Relaxed structures: amorphous SiO2/HfO2 with an oxide layer of 50% Pb and 50% Zr

Each slab has the added oxide between SiO2 below and HfO2 above. Learned potentials melted, quenched and relaxed it. DFT then relaxed only its middle, for up to 12 steps.

A slab (Hf24O108Pb4Si24Zr4), relaxed in r2SCAN:
164
Lattice="10.5 0 0 0 10.5 0 0 0 30" pbc="T T F"
O 2.17 0.05 5.512
O 4.675 0.869 5.537
O 9.89 1.242 5.472
O 7.197 1.579 5.714
O 4.207 8.718 5.874
O 5.341 3.475 5.993
Si 3.661 10.243 6.142
Si 0.76 0.581 6.165
Si 5.706 1.906 6.257
O 4.379 6.017 6.251
O 2.787 3.875 6.354
Si 8.631 1.666 6.465
Si 4.265 4.461 6.706
Si 4.683 7.5 6.864
O 0.191 9.733 6.871
O 0.354 4.46 7.022
O 1.183 1.843 7.09
O 8.65 3.185 7.054
O 6.298 7.531 7.126
Si 1.56 3.396 7.301
O 8.454 5.859 7.429
O 8.646 0.603 7.707
Si 9.352 4.511 7.658
O 3.704 10.429 7.767
O 5.608 1.663 7.874
Si 7.62 7.162 8.013
O 8.622 8.437 8.01
Si 9.533 9.768 8.014
O 3.813 7.754 8.22
O 4.452 4.374 8.331
Si 4.726 0.668 8.797
O 2.054 3.38 8.847
O 2.428 5.79 9.233
O 9.582 4.357 9.254
Si 3.202 4.379 9.398
Si 2.948 7.275 9.469
O 10.191 9.971 9.465
O 7.607 6.491 9.562
O 3.818 1.685 9.693
O 1.62 8.164 9.655
O 5.573 10.318 9.878
Si 8.574 5.292 10.284
Si 0.921 9.435 10.345
O 2.067 0.028 10.53
O 3.978 7.257 10.704
Si 3.001 1.226 11.015
O 3.575 4.196 10.977
O 7.745 4.226 11.162
O 9.659 6.12 11.213
Si 5.557 10.472 11.531
O 2.044 2.31 11.729
O 0.306 9.104 11.796
O 4.207 0.757 12.002
Pb 8.576 2.375 12.042
O 5.379 8.958 12.092
O 6.928 0.538 12.153
Si 2.537 3.799 12.185
O 1.324 4.854 12.165
Si 4.192 7.847 12.176
Si 10.492 5.707 12.542
O 2.753 8.412 12.617
Si 1.204 8.569 13.047
O 4.719 6.774 13.229
O 0.53 7.074 13.321
O 9.561 4.821 13.499
Pb 7.79 9.223 13.535
O 3.164 3.64 13.666
O 1.165 9.614 14.227
O 6.98 6.186 14.343
O 8.088 2.492 14.494
Si 5.605 7.006 14.588
O 5.971 8.595 14.846
Hf 8.039 4.596 14.855
Si 2.89 3.284 15.243
O 8.47 10.346 15.41
O 5.316 1.1 15.733
O 2.35 1.782 15.661
Si 8.48 1.462 15.759
O 1.556 4.078 15.791
O 4.704 6.505 15.801
Pb 0.811 6.537 15.992
O 4.186 3.674 16.137
Zr 1.723 10.26 16.102
O 9.989 1.866 16.197
O 9.184 5.351 16.209
O 6.864 4.165 16.517
O 3.377 9.353 16.463
O 0.288 8.944 16.589
Zr 5.326 9.866 16.582
O 7.529 1.629 17.041
Hf 5.699 2.46 17.167
Zr 0.949 2.728 17.256
Hf 8.94 9.138 17.392
Zr 4.46 5.585 17.512
O 2.441 5.914 17.552
O 6.942 9.153 17.573
O 1.379 0.822 17.961
Hf 8.074 5.16 17.957
O 6.425 6.266 18.074
O 9.283 7.253 18.149
O 4.994 0.703 18.326
O 10.211 4.188 18.443
O 4.848 3.803 18.617
O 2.179 3.452 18.771
O 9.596 10.322 18.778
O 4.347 7.223 18.925
O 7.779 3.455 19.093
Hf 1.377 5.305 19.154
O 1.264 7.281 19.607
Hf 0.943 0.304 19.908
Hf 6.31 7.106 19.927
O 8.146 5.828 20.009
O 2.603 9.52 20.047
Pb 7.867 0.204 20.241
Hf 4.236 0.28 20.19
Hf 3.709 3.43 20.246
Hf 9.631 7.385 20.21
O 2.661 1.572 20.348
Hf 9.229 3.741 20.309
O 7.879 8.455 20.253
Hf 3.131 7.54 20.416
O 2.852 5.346 20.467
O 10.331 1.995 20.643
O 5.16 2.012 20.811
O 10.474 5.401 20.776
O 5.131 8.911 20.751
O 5.413 5.657 20.864
O 0.026 9.162 20.851
O 3.933 0.263 22.422
O 9.183 0.261 22.415
O 3.942 3.757 22.421
O 9.193 3.75 22.417
O 3.935 7.266 22.425
O 9.187 7.26 22.417
O 1.211 0.261 22.616
O 6.461 0.259 22.617
O 1.22 3.758 22.609
O 6.47 3.759 22.609
O 1.213 7.26 22.616
O 6.462 7.261 22.618
Hf 0.099 2.01 22.901
Hf 5.349 2.01 22.904
Hf 0.104 5.506 22.9
Hf 5.353 5.507 22.905
Hf 0.098 9.011 22.902
Hf 5.346 9.012 22.91
Hf 2.682 0.261 24.006
Hf 7.934 0.259 24.002
Hf 2.686 3.758 24.003
Hf 7.937 3.755 24
Hf 2.684 7.26 24.006
Hf 7.937 7.258 24.002
O 1.534 2.013 24.431
O 3.977 2.011 24.378
O 6.787 2.011 24.43
O 9.227 2.005 24.375
O 1.54 5.507 24.429
O 3.981 5.509 24.374
O 6.792 5.506 24.43
O 9.232 5.504 24.368
O 1.535 9.011 24.429
O 3.975 9.015 24.382
O 6.787 9.009 24.432
O 9.227 9.01 24.372

A slab (Hf24O108Pb4Si24Zr4), relaxed in r2SCAN:
164
Lattice="10.5 0 0 0 10.5 0 0 0 29" pbc="T T F"
O 2.688 8.373 5.12
O 8.114 7.74 5.217
O 5.634 8.903 5.16
O 0.233 7.231 5.441
O 8.917 5.226 5.452
O 9.83 2.774 5.665
O 2.514 5.866 5.79
Si 4.132 8.754 5.822
O 1.936 1.716 5.94
O 7.098 3.295 5.868
Si 9.237 6.753 5.88
Si 1.753 7.309 5.967
Si 7.04 8.724 5.964
O 4.581 2.198 6.13
O 4.945 4.82 6.11
Si 8.638 3.799 6.165
O 7.721 10.191 6.183
O 3.812 10.216 6.43
O 10.269 0.332 6.536
Si 0.407 1.832 6.492
Si 5.612 3.394 6.534
Si 3.354 1.25 6.641
Si 3.883 5.871 6.685
O 4.424 7.41 6.71
Si 8.854 0.055 7.296
O 9.16 6.843 7.503
O 6.888 8.104 7.486
O 1.863 7.658 7.587
O 8.757 3.938 7.792
O 0.353 2.418 8.03
O 8.46 1.379 8.146
O 5.71 3.415 8.138
O 3.043 1.366 8.21
O 3.432 5.638 8.24
O 9.001 9.326 8.34
Si 8.254 7.881 8.357
Si 9.342 2.672 8.623
Si 2.546 6.866 8.865
Si 5.68 3.335 9.734
Si 3.348 1.321 9.791
O 7.862 7.284 9.778
O 1.567 6.143 10.018
O 3.236 7.776 10.043
O 4.591 2.252 10.078
O 9.507 2.921 10.22
O 3.839 10.342 10.245
O 7.054 2.731 10.273
O 5.339 4.697 10.555
O 2.179 1.929 10.762
O 5.663 8.402 11.038
Si 7.258 8.018 11.095
Si 2.466 6.868 11.208
O 8.04 9.433 11.21
Si 8.289 2.73 11.299
Si 4.812 9.755 11.398
O 5.923 0.365 11.824
Si 4.646 4.793 12.031
O 3.525 5.986 12.032
O 8.389 1.333 12.11
Si 7.458 0.023 12.272
Si 2.43 2.578 12.25
O 3.824 3.431 12.322
O 7.595 7.035 12.302
O 1.52 7.579 12.294
O 8.127 3.858 12.429
Pb 9.458 5.738 12.498
O 3.877 9.448 12.701
O 1.33 3.55 12.916
O 2.698 1.315 13.246
O 5.67 5.045 13.241
O 7.462 9.887 13.742
Si 3.048 10.352 13.785
Si 1.412 7.95 13.881
O 1.65 9.543 14.069
Zr 7.037 3.843 14.389
Pb 6.523 7.202 14.371
O 10.455 7.519 14.398
O 8.409 5.646 14.553
O 5.503 2.545 14.704
Pb 2.335 4.43 14.714
O 2.566 7.208 14.769
O 8.556 2.687 15.123
O 3.843 10.427 15.185
Pb 8.765 10.434 15.407
O 0.292 4.679 15.642
Hf 9.65 6.501 16.02
Zr 5.029 1.33 16.108
O 0.72 1.585 16.076
O 6.418 4.788 16.072
O 6.932 0.785 16.354
Hf 9.968 3.065 16.425
O 8.088 7.799 16.427
O 5.031 7.918 16.519
Zr 3.052 7.949 16.639
O 0.952 7.001 17.15
O 3.439 2.069 17.497
O 8.848 5.364 17.57
Hf 1.645 1.079 17.786
O 5.787 2.61 17.822
Zr 6.535 8.326 17.806
O 2.765 9.67 17.754
Hf 6.866 4.414 17.905
O 8.395 2.796 17.954
O 3.312 6.446 17.969
O 5.413 10.183 17.952
O 8.052 9.82 18.131
O 0.543 2.758 18.344
Hf 6.983 1.052 18.46
O 6.614 6.367 18.566
O 0.307 0.035 18.756
Hf 1.439 6.451 19.102
Hf 4.225 2.661 19.359
O 5.273 4.425 19.382
O 10.3 7.72 19.411
Hf 4.019 9.867 19.442
Hf 8.767 6.333 19.473
O 5.163 8.204 19.515
Hf 9.572 3.164 19.617
O 10.467 5.049 19.634
Hf 4.486 6.267 19.606
Hf 9.393 9.582 19.585
O 2.733 1.127 19.861
O 5.385 1.132 19.89
O 8.358 1.151 20
O 7.961 4.477 19.98
O 2.736 4.92 19.96
O 2.613 7.937 20.011
O 7.875 8.1 20.017
O 3.917 2.865 21.623
O 9.168 2.858 21.625
O 3.923 6.358 21.623
O 9.172 6.36 21.622
O 3.922 9.856 21.625
O 9.171 9.857 21.624
O 1.392 2.858 21.82
O 6.642 2.859 21.819
O 1.398 6.361 21.814
O 6.647 6.36 21.822
O 1.395 9.859 21.82
O 6.646 9.858 21.816
Hf 2.508 1.109 22.109
Hf 7.76 1.109 22.109
Hf 2.511 4.61 22.107
Hf 7.759 4.609 22.108
Hf 2.515 8.11 22.108
Hf 7.764 8.109 22.11
Hf 5.172 2.859 23.206
Hf 10.422 2.858 23.209
Hf 5.176 6.359 23.208
Hf 10.429 6.359 23.204
Hf 5.179 9.857 23.207
Hf 10.426 9.857 23.208
O 1.072 1.108 23.636
O 3.882 1.115 23.578
O 6.322 1.107 23.632
O 9.131 1.11 23.581
O 1.073 4.609 23.63
O 3.879 4.612 23.583
O 6.321 4.608 23.633
O 9.132 4.612 23.579
O 1.079 8.107 23.631
O 3.888 8.108 23.583
O 6.328 8.11 23.634
O 9.138 8.11 23.582

A slab (Hf24O108Pb4Si24Zr4), relaxed in r2SCAN:
164
Lattice="10.5 0 0 0 10.5 0 0 0 30" pbc="T T F"
O 8.064 9.692 5.495
O 6.904 7.275 5.736
O 8.141 2.042 5.936
O 1.685 6.778 6.006
O 9.667 7.594 6.011
O 1.143 9.414 6
O 4.306 6.373 6.133
Si 8.178 8.204 6.2
O 1.596 1.596 6.314
O 2.412 4.269 6.374
Si 8.206 0.493 6.49
Si 0.683 7.931 6.534
O 10.346 3.455 6.689
Si 2.838 5.842 6.66
Si 5.647 7.048 6.789
Si 0.858 0.258 6.882
Si 1.409 3.101 6.947
O 9.749 0.4 7.004
Si 8.802 3.103 7.013
O 8.108 4.556 7.188
O 5.395 8.51 7.518
O 6.993 0.261 7.585
O 7.948 8.412 7.821
O 4.687 1.996 7.91
O 6.148 6.028 7.937
O 0.767 7.976 8.164
O 2.857 6.079 8.254
Si 6.639 9.309 8.253
O 8.52 2.298 8.409
O 1.36 10.481 8.405
O 1.627 2.932 8.534
Si 7.375 5.182 8.505
Si 0.899 9.18 9.255
Si 4.367 2.086 9.385
O 6.852 3.969 9.439
O 8.349 6 9.55
Si 8.024 2.895 9.831
Si 2.499 6.55 9.761
O 6.21 9.39 9.791
Si 2.011 3.639 9.949
O 1.991 8.128 10.024
O 3.62 3.321 10.101
O 1.627 5.204 10.117
O 10.453 9.753 10.424
O 4.563 0.901 10.46
O 9.178 3.769 10.583
O 7.429 1.725 10.761
O 3.678 6.558 10.9
Si 5.241 9.998 10.941
Si 8.85 5.344 10.978
O 1.317 2.888 11.195
O 10.137 6.144 11.546
O 4.069 9.056 11.49
Si 10.303 9.913 12.043
Si 7.498 0.896 12.147
O 7.697 5.276 12.099
Si 3.417 7.668 12.081
O 6.313 10.298 12.131
O 9.052 0.408 12.351
O 1.837 7.525 12.545
O 9.918 8.489 12.639
Si 0.26 7.103 12.715
O 1.07 0.035 12.818
Si 1.513 3.116 12.787
O 2.66 2.056 13.285
O 1.847 4.576 13.362
O 7.338 1.71 13.507
O 0.103 2.792 13.541
O 4.237 7.375 13.463
Si 7.256 4.882 13.633
O 5.799 4.174 13.682
Si 2.18 0.614 13.885
O 3.436 10.154 14.027
O 10.432 6.503 14.157
O 8.433 3.946 14.33
Pb 3.932 5.225 14.507
O 7.24 6.266 14.47
Hf 9.13 1.764 14.586
Zr 10.483 4.665 14.917
Pb 5.497 1.902 15.015
Zr 4.604 8.815 15.031
O 1.518 0.912 15.344
O 6.077 10.118 15.408
O 9.323 10.49 15.436
O 10.049 2.833 16.096
O 1.541 5.044 16.067
O 7.584 1.812 16.162
O 5.556 7.437 16.207
Hf 7.449 6.546 16.401
O 9.141 5.292 16.538
Pb 0.425 8.977 16.523
O 3.413 8.647 16.604
O 8.429 8.253 16.652
Hf 7.728 10.128 16.723
O 6.62 4.538 16.87
O 3.83 1.142 17.13
Hf 8.364 3.461 17.103
Zr 2.015 1.733 17.16
O 3.577 3.92 17.402
Hf 2.024 5.151 17.919
O 1.25 0.168 18.124
Hf 4.631 8.029 18.092
O 6.105 9.684 18.237
O 6.418 6.62 18.342
O 0.799 6.747 18.28
Hf 5.276 4.64 18.363
O 1.181 3.306 18.497
O 3.74 6.235 18.481
O 8.536 10.475 18.488
O 5.549 2.726 18.722
Zr 4.9 0.846 18.931
O 8.812 2.851 18.87
O 3.625 9.405 19.277
O 8.943 5.364 19.87
O 3.247 1.379 19.993
Hf 10.302 3.187 20.021
Hf 10.421 6.795 20.003
O 8.761 8.019 19.994
Hf 7.483 9.784 20.024
Hf 1.939 10.206 20.017
Hf 7.3 6.489 20.153
Pb 3.42 3.526 20.44
O 5.933 4.983 20.422
O 6.224 0.831 20.491
O 0.617 1.419 20.599
O 0.871 4.903 20.568
O 6.203 8.262 20.569
O 0.937 8.505 20.573
O 2.21 3.097 22.226
O 7.466 3.094 22.234
O 2.215 6.593 22.226
O 7.465 6.587 22.231
O 2.21 10.091 22.225
O 7.46 10.097 22.233
O 4.936 3.093 22.419
O 10.186 3.097 22.43
O 4.938 6.593 22.427
O 10.187 6.597 22.422
O 4.934 10.096 22.428
O 10.18 10.094 22.417
Hf 0.796 1.343 22.706
Hf 6.051 1.345 22.717
Hf 0.801 4.848 22.711
Hf 6.052 4.843 22.714
Hf 0.8 8.347 22.707
Hf 6.048 8.345 22.714
Hf 3.462 3.093 23.81
Hf 8.714 3.094 23.82
Hf 3.462 6.592 23.813
Hf 8.716 6.594 23.815
Hf 3.459 10.093 23.812
Hf 8.714 10.093 23.814
O 2.163 1.343 24.178
O 4.605 1.348 24.238
O 7.416 1.348 24.193
O 9.858 1.339 24.234
O 2.165 4.849 24.188
O 4.607 4.839 24.233
O 7.417 4.843 24.192
O 9.86 4.849 24.239
O 2.167 8.345 24.183
O 4.608 8.343 24.238
O 7.419 8.343 24.184
O 9.861 8.346 24.235

A slab (Hf24O108Pb4Si24Zr4), relaxed in r2SCAN:
164
Lattice="10.5 0 0 0 10.5 0 0 0 30" pbc="T T F"
O 3.106 8.949 5.469
O 0.48 10.253 5.498
O 5.95 8.423 5.62
O 4.925 0.256 5.95
Si 4.584 9.181 6.147
O 8.492 9.428 6.057
O 8.967 1.576 6.199
Si 1.683 9.349 6.192
O 7.892 6.78 6.295
Si 9.61 0.079 6.377
Si 7.364 8.308 6.465
O 0.907 7.991 6.586
O 6.48 2.259 6.713
O 8.209 4.13 6.889
O 10.202 5.732 7.008
Si 8.014 2.541 7.121
Si 5.309 1.259 7.154
Si 8.597 5.654 7.239
O 3.987 2.076 7.522
O 2.145 10.183 7.504
Si 0.682 6.831 7.664
O 4.511 8.769 7.741
O 10.131 0.107 7.934
O 2.105 6.207 8.036
O 7.072 8.589 8.048
O 5.833 0.377 8.417
Si 1.116 0.447 8.497
O 1.533 2.036 8.482
O 8.243 2.182 8.693
Si 3.064 2.583 8.72
Si 5.747 9.278 8.687
O 3.358 4.165 8.788
O 8.265 6.064 8.789
O 0.012 7.313 9.069
Si 2.675 5.5 9.355
Si 9.146 6.93 9.856
O 3.568 1.947 10.124
O 1.12 10.402 10.052
Si 7.774 1.886 10.214
O 3.679 6.511 10.183
O 5.826 8.915 10.23
O 8.463 8.294 10.34
O 1.541 5.032 10.418
O 7.591 0.282 10.566
O 6.556 2.857 10.592
Si 7.295 9.246 10.912
O 9.355 5.964 11.131
O 9.051 2.257 11.164
O 2.369 8.536 11.32
Pb 6.361 4.771 11.628
Si 3.363 7.302 11.612
Si 1.593 9.952 11.555
Si 3.38 1.966 11.719
Si 1.871 4.787 11.99
O 2.479 0.693 12.139
O 2.682 3.391 12.163
O 4.611 7.908 12.398
O 4.751 1.822 12.517
O 2.736 6.07 12.515
O 7.101 8.831 12.45
Si 8.777 2.536 12.734
Si 9.531 5.434 12.66
O 8.457 4.174 12.802
O 0.493 4.711 12.805
O 0.566 9.677 12.785
O 7.324 1.829 13.184
Si 5.923 8.094 13.357
O 9.942 1.985 13.613
Si 5.766 2.283 13.698
O 9.232 6.545 13.707
O 5.7 3.908 13.751
O 6.219 6.607 13.893
Si 0.28 9.518 14.408
O 5.865 9.185 14.524
O 9.164 9.44 14.588
Pb 1.26 2.423 14.732
Zr 7.517 0.135 14.822
O 5.628 1.379 14.996
O 0.927 8.156 15.044
Zr 5.281 5.4 15.348
O 0.865 0.209 15.371
O 8.303 1.702 15.78
O 3.852 6.815 15.844
Pb 9.055 7.065 15.773
O 4.169 3.908 16.112
O 0.628 5.655 16.196
Hf 2.025 7.184 16.483
O 6.792 5.509 16.604
Pb 4.78 9.78 16.554
O 7.127 10.094 16.675
O 2.943 1.196 16.839
O 0.469 2.652 16.978
Zr 1.09 0.684 17.505
Hf 7.866 1.312 17.596
Zr 4.126 2.615 17.617
Hf 0.656 4.511 17.814
O 1.86 8.794 17.79
O 5.809 1.457 18.022
O 2.257 5.874 18.072
O 9.506 0.137 18.178
O 8.201 3.233 18.405
O 9.431 5.511 18.426
O 2.388 3.439 18.621
O 5.254 4.158 18.581
Hf 7.066 4.989 18.556
O 5.441 9.433 18.825
O 1.94 0.481 19.289
Hf 3.829 5.49 19.298
O 5.815 6.476 19.314
O 8.53 7.97 19.579
O 7.723 1.245 19.914
O 4.044 1.884 19.87
O 0.188 2.207 19.948
Hf 2.026 8.919 19.866
Hf 5.568 0.642 19.969
O 0.794 7.335 20.029
O 3.537 7.398 20.011
Hf 8.909 9.846 19.963
Hf 9.649 6.43 20.234
Hf 8.932 2.966 20.332
Hf 5.405 8.147 20.32
Hf 2.181 2.424 20.402
O 7.639 4.628 20.577
O 10.485 4.569 20.7
O 0.217 9.744 20.728
O 3.419 4.352 20.776
O 6.955 9.604 20.8
O 3.927 9.763 20.752
O 1.977 0.801 22.324
O 5.478 0.801 22.328
O 8.979 0.802 22.328
O 5.479 6.049 22.331
O 1.979 6.053 22.333
O 8.982 6.053 22.33
O 1.982 3.525 22.523
O 5.481 3.522 22.524
O 8.982 3.526 22.528
O 1.982 8.774 22.526
O 5.482 8.772 22.522
O 8.98 8.774 22.524
Hf 0.231 4.64 22.815
Hf 3.732 4.639 22.813
Hf 7.231 4.637 22.812
Hf 0.23 9.888 22.809
Hf 3.732 9.886 22.808
Hf 7.232 9.888 22.811
Hf 5.48 2.05 23.914
Hf 1.981 2.05 23.91
Hf 8.981 2.05 23.913
Hf 1.98 7.303 23.918
Hf 5.481 7.301 23.914
Hf 8.98 7.302 23.915
O 0.23 0.755 24.281
O 3.73 0.755 24.279
O 7.231 0.754 24.285
O 0.233 3.196 24.337
O 3.731 3.196 24.338
O 7.229 3.196 24.34
O 0.23 6.007 24.289
O 3.732 6.005 24.286
O 7.231 6.005 24.284
O 0.23 8.449 24.337
O 3.732 8.447 24.338
O 7.229 8.447 24.339

A slab (Hf24O108Pb4Si24Zr4), relaxed in r2SCAN:
164
Lattice="10.5 0 0 0 10.5 0 0 0 30" pbc="T T F"
O 5.563 3.87 5.477
O 8.309 4.967 5.492
O 2.836 3.386 5.712
O 0.028 6.51 5.751
O 0.514 9.245 5.867
O 0.252 3.848 5.975
O 1.137 1.319 6.169
Si 7.028 4.199 6.179
Si 9.777 5.136 6.213
O 6.629 0.207 6.372
O 9.182 0.542 6.391
O 7.637 2.713 6.388
Si 1.472 2.885 6.448
Si 4.324 3.213 6.354
O 4.456 1.588 6.482
O 4.326 9.26 6.531
Si 0.607 7.782 6.581
Si 0.201 0.11 6.702
Si 5.103 0.162 6.924
Si 7.81 1.194 6.887
O 2.194 7.564 6.899
O 6.644 5.121 7.474
Si 3.623 8.075 7.47
O 4.559 6.758 7.683
O 4.365 4.037 7.776
O 9.522 5.233 7.801
O 10.154 7.907 7.904
O 1.792 2.909 8.04
Si 5.218 5.362 8.242
O 0.399 10.289 8.323
O 5.194 0.178 8.531
O 7.838 1.337 8.489
O 3.38 8.829 8.895
Si 10.381 8.952 9.136
Si 8.872 5.311 9.265
O 8.216 3.855 9.524
O 6.106 8.488 9.464
Si 4.796 9.49 9.545
Si 2.173 2.553 9.576
O 7.92 6.574 9.581
Si 7.588 2.367 9.716
O 5.287 5.207 9.842
O 8.835 9.031 9.751
O 2.436 1.024 9.906
O 5.992 2.611 9.917
Si 7.544 8.076 10.131
O 3.406 3.428 10.172
O 10.134 5.447 10.327
O 0.842 8.519 10.351
O 0.852 3.008 10.455
Si 4.953 3.724 10.478
O 8.289 1.724 11.035
O 4.61 10.01 11.034
Si 0.262 4.249 11.293
Pb 1.298 0.261 11.566
O 7.291 8.106 11.718
Zr 0.955 7.076 11.891
O 5.166 3.848 12.074
O 1.377 5.097 12.071
O 9.587 3.7 12.231
Si 8.685 2.378 12.481
Si 4.581 10.396 12.615
O 2.464 7.607 12.849
O 5.202 1.365 12.876
O 3.018 10.43 13.046
O 7.339 2.829 13.226
O 10.031 7.385 13.182
Si 6.524 8.037 13.169
O 9.569 1.318 13.344
Si 5.729 2.837 13.254
O 5.746 6.677 13.403
O 5.511 9.312 13.37
Pb 3.848 5.672 13.61
O 7.739 8.229 14.253
Si 9.154 7.463 14.545
O 5.193 3.499 14.604
Pb 2.019 9.254 14.848
Si 9.661 1.485 15.007
O 8.912 6.024 15.216
O 9.455 3.041 15.265
O 8.45 0.626 15.621
O 0.633 0.976 15.556
O 9.877 8.449 15.62
O 3.365 0.112 16.061
O 3.731 5.593 16.126
Zr 8.988 4.515 16.484
Hf 5.053 4.076 16.568
Zr 8.479 9.467 16.676
O 7.101 3.811 16.892
Zr 2.14 1.248 16.984
O 3.539 2.926 17.018
O 0.505 4.386 16.988
O 6.842 8.561 17.095
Hf 2.005 5.653 17.275
Pb 4.472 8.723 17.474
O 1.392 7.453 17.603
O 1.711 10.254 18.372
O 5.242 4.814 18.505
O 9.132 10.112 18.477
O 8.967 4.858 18.591
O 8.922 7.666 18.626
O 9.091 2.348 18.659
O 5.663 10.084 18.748
O 1.954 2.25 18.816
O 5.476 2.338 18.835
Hf 7.284 3.303 19.032
O 2.149 4.795 18.96
Hf 0.261 8.548 18.977
Hf 0.257 3.487 19.2
Hf 3.711 3.407 19.289
O 5.262 7.508 19.251
Hf 7.059 8.517 19.271
Hf 9.077 0.809 20.249
Hf 2.039 0.645 20.325
Hf 5.429 0.782 20.307
Hf 5.579 5.878 20.338
Hf 9.147 6.128 20.293
O 0.285 7.199 20.324
O 7.321 1.829 20.429
O 0.257 1.907 20.537
O 3.697 1.923 20.604
O 7.171 4.548 20.607
O 7.332 7.047 20.609
O 0.281 9.862 20.636
O 7.368 9.85 20.728
O 3.697 9.957 20.712
O 4.034 4.644 20.796
O 10.433 4.551 20.756
O 2.008 0.545 22.405
O 5.513 0.542 22.405
O 9.012 0.546 22.406
O 2.018 5.795 22.419
O 5.516 5.794 22.419
O 9.019 5.8 22.425
O 2.013 3.268 22.61
O 5.515 3.268 22.607
O 9.015 3.272 22.613
O 2.017 8.515 22.602
O 5.515 8.513 22.603
O 9.016 8.518 22.611
Hf 0.266 4.386 22.906
Hf 3.765 4.383 22.899
Hf 7.265 4.386 22.904
Hf 0.267 9.634 22.887
Hf 3.766 9.632 22.885
Hf 7.264 9.631 22.889
Hf 2.012 1.793 23.993
Hf 5.513 1.793 23.992
Hf 9.012 1.793 23.995
Hf 2.018 7.049 24
Hf 5.516 7.047 24.001
Hf 9.018 7.05 24.007
O 0.26 0.499 24.362
O 3.763 0.5 24.357
O 7.262 0.499 24.361
O 0.263 2.94 24.428
O 3.763 2.941 24.422
O 7.262 2.941 24.426
O 0.273 5.753 24.382
O 3.768 5.752 24.374
O 7.266 5.752 24.379
O 0.27 8.196 24.421
O 3.767 8.197 24.421
O 7.264 8.195 24.422

A slab (Hf24O108Pb4Si24Zr4), relaxed in r2SCAN:
164
Lattice="10.5 0 0 0 10.5 0 0 0 29" pbc="T T F"
O 8.124 0.929 5.011
O 9.106 3.44 5.212
O 7.974 6.078 5.155
O 7.489 8.835 5.228
O 5.513 0.102 5.324
O 0.269 1.223 5.283
Si 9.298 1.867 5.649
Si 7.098 10.354 5.673
O 2.879 0.58 5.823
O 4.642 2.486 5.916
Si 8.251 4.642 5.934
O 5.643 7.14 5.948
Si 7.268 7.373 5.909
O 6.774 4.021 6.133
O 1.047 9.253 6.088
Si 1.318 0.357 6.204
Si 4.408 0.924 6.208
O 4.247 4.987 6.17
O 2.831 7.26 6.267
Si 5.257 3.793 6.602
Si 4.265 6.544 6.59
Si 1.547 7.996 6.994
O 7.22 0.104 7.285
O 9.171 1.807 7.269
O 9.016 5.047 7.323
O 0.276 7.023 7.277
O 8.074 7.434 7.342
O 1.049 0.831 7.74
O 4.71 0.629 7.798
Si 9.333 6.546 7.897
O 5.75 8.758 8.101
O 5.366 3.629 8.215
O 4.401 6.579 8.212
Si 6.03 10.327 8.338
Si 10.263 1.562 8.422
O 2.059 8.61 8.401
O 0.232 3.152 8.616
O 2.837 3.448 8.775
Si 5.169 7.63 9.158
Si 4.327 3.48 9.48
Si 1.431 3.721 9.525
O 9.256 6.567 9.487
O 10.07 1 9.934
Si 2.43 8.492 9.945
O 6.146 0.112 9.952
O 1.495 5.262 9.982
O 6.418 7.031 9.972
O 4.413 2.007 10.129
Pb 7.131 4.865 10.189
O 4.003 8.135 10.168
O 2.264 9.988 10.471
O 4.866 4.49 10.612
O 1.382 7.615 10.813
Pb 8.301 8.002 10.835
O 1.232 2.916 10.911
Si 5.27 1.036 11.052
Si 0.25 1.697 11.293
Si 1.348 6.086 11.374
O 4.132 0.319 12.012
Si 2.546 10.425 11.983
O 6.276 1.711 12.106
O 10.48 5.619 12.085
O 7.912 6.146 12.07
O 1.249 0.857 12.235
O 9.448 2.1 12.157
O 2.569 6.005 12.432
Si 9.146 5.689 13.037
O 2.375 9.345 13.174
Pb 5.613 3.731 13.328
O 8.693 4.177 13.563
Si 9.48 2.735 13.665
Pb 6.917 0.307 13.994
O 0.504 3.087 14.023
Si 3.073 5.714 13.959
O 3.559 4.176 14.077
O 9.458 6.768 14.175
O 4.202 6.763 14.505
O 8.819 1.614 14.674
Si 2.098 9.72 14.74
O 0.987 0.323 14.975
O 5.65 1.904 14.952
O 1.758 5.773 14.957
O 3.57 10.223 15.315
O 2.031 8.306 15.521
Zr 1.204 3.85 15.678
Zr 0.212 7.087 15.767
Hf 4.303 8.239 15.854
O 6.066 9.086 15.904
O 9.863 8.961 16.166
Hf 9.998 0.593 16.269
Zr 4.322 1.434 16.298
O 10.148 5.073 16.295
O 2.829 2.811 16.471
O 0.03 2.509 16.739
O 4.697 7.76 17.696
O 0.758 0.018 17.841
O 4.832 0.073 17.767
O 8.468 0.052 17.794
O 0.619 7.279 17.753
O 4.91 2.565 17.943
O 8.059 2.68 18.009
O 1.367 4.626 18.034
Hf 9.709 3.942 18.087
O 4.761 5.088 18.103
O 8.001 5.181 18.072
O 8.148 7.95 18.081
Zr 6.399 9.008 18.087
Hf 3.17 3.837 18.347
Hf 9.922 8.89 18.354
Hf 6.467 3.833 18.574
O 2.83 2.218 19.412
O 10.122 2.268 19.442
Hf 8.27 1.234 19.499
Hf 1.158 6.312 19.517
Hf 4.522 6.564 19.546
Hf 1.22 0.931 19.589
Hf 4.689 1.048 19.568
Hf 8.117 6.514 19.601
O 2.771 7.441 19.595
O 6.289 7.6 19.667
O 6.464 10.27 19.813
O 6.442 2.305 19.918
O 9.884 4.989 19.896
O 9.944 7.534 19.912
O 2.982 4.961 20.043
O 9.903 10.241 20.027
O 6.46 5.081 20.108
O 2.984 10.351 20.05
O 1.181 0.903 21.674
O 4.68 0.91 21.67
O 8.181 0.91 21.672
O 1.184 6.152 21.677
O 4.681 6.161 21.675
O 8.18 6.162 21.678
O 1.183 3.627 21.868
O 4.682 3.635 21.871
O 8.185 3.636 21.866
O 1.181 8.877 21.859
O 4.682 8.883 21.873
O 8.18 8.883 21.871
Hf 2.931 4.748 22.16
Hf 6.433 4.752 22.156
Hf 9.935 4.75 22.159
Hf 2.93 9.997 22.152
Hf 6.431 10 22.158
Hf 9.932 9.999 22.153
Hf 1.181 2.159 23.259
Hf 4.68 2.162 23.256
Hf 8.182 2.166 23.255
Hf 1.181 7.414 23.257
Hf 4.681 7.412 23.262
Hf 8.181 7.415 23.262
O 2.93 0.867 23.624
O 6.428 0.872 23.627
O 9.93 0.869 23.626
O 2.934 6.119 23.632
O 6.429 6.121 23.63
O 9.932 6.121 23.631
O 2.929 3.309 23.688
O 6.434 3.312 23.68
O 9.932 3.311 23.685
O 2.926 8.562 23.683
O 6.432 8.563 23.689
O 9.935 8.564 23.682
